Tetragonal Ir2NiO6 from first principles

The starting structure is a guess, made by putting other elements into another crystal's structure, and relaxing or resizing it with learned potentials.

How was it computed?
The geometry is from PBEsol (our DFT code, 420 eV cutoff) under symmetry constraints. Single-point runs followed with the hybrid HSE06 (our DFT code). Values from the machine-learned potential PET-OMat-S follow a separate relaxation.

Computing times, on virtual CPUs of a shared AMD EPYC server
Method | k-points | One run
PBEsol (our DFT code) | 8×8×4 | 67 s on 2 CPUs
r2SCAN (our DFT code) | 8×8×4 | 53 s on 2 CPUs
HSE06 (our DFT code) | 8×8×4 | 94 s on 16 CPUs
HISS (our DFT code) | 8×8×4 | 1.9 min on 16 CPUs
HSE06 (VASP) | 4×4×2 | not given
PET-OMat-S | n/a | under 1 s on 1 CPU
PBEsol+DMFT (w2dynamics) | 8×8×4 | not given
One run is the wall time to compute the 18-atom cell from scratch, at fixed geometry with those k-points, plus any analysis of its bands, orbitals and charges, which differs between methods. DMFT's k-points and times are for primitive cells, which can have fewer atoms, and one run covers its bands and all the iterations of its loop.

HSE06 tends to make a metal's bands too wide and its moments too large, so a GGA is often nearer to measurement. Bulk Ir2NiO6 was computed with parallel spins. At its relaxed geometry under PBEsol, one antiparallel start ends within 15 meV per magnetic atom, so the true order is left open.

Where are the atoms?
The crystal is tetragonal (P42/mnm). Its primitive cell in extended XYZ format, in Å:
18
Lattice="4.4297 0 0 0 4.4297 0 0 0 9.2473" pbc="T T T"
O 1.354 1.354 0
O 3.076 3.076 0
O 0.861 3.569 4.624
O 3.569 0.861 4.624
O 1.354 1.354 3.08
O 3.076 3.076 6.168
O 0.861 3.569 7.703
O 3.569 0.861 1.544
O 3.076 3.076 3.08
O 1.354 1.354 6.168
O 3.569 0.861 7.703
O 0.861 3.569 1.544
Ni 0 0 0
Ni 2.215 2.215 4.624
Ir 0 0 3.074
Ir 0 0 6.173
Ir 2.215 2.215 7.698
Ir 2.215 2.215 1.549

What does the calculation predict?
Method | Formation energy (eV/atom) | Spin moment per atom (μB) | Volume per atom (Å³) | Bulk modulus (GPa)
PBEsol | −0.879 | 0.15 | 10.08 | 250
HSE06 | n/a | 0.22 | n/a | n/a
PET-OMat-S | n/a | n/a | 10.77 | 218

It has no band gap in PBEsol, and the states at the Fermi level are mainly O p and Ir d. It has none in HSE06 or HISS either. Dynamical mean-field theory (PBEsol+DMFT in w2dynamics; U = 8.9 eV and J = 0.93 eV on Ni d; a static U of 8 eV on O p) describes the paramagnet at 600 K. Such results depend on U and J, and some true Mott insulators stay metals. The paramagnet is a metal whose quasiparticles are damped, so its mass enhancement is rough. It has a mass enhancement of 2.1 and unscreened d moments of up to 1.1 μB.

What is known of its stability?
At 0 K, PBEsol finds no imaginary vibration at the zone centre.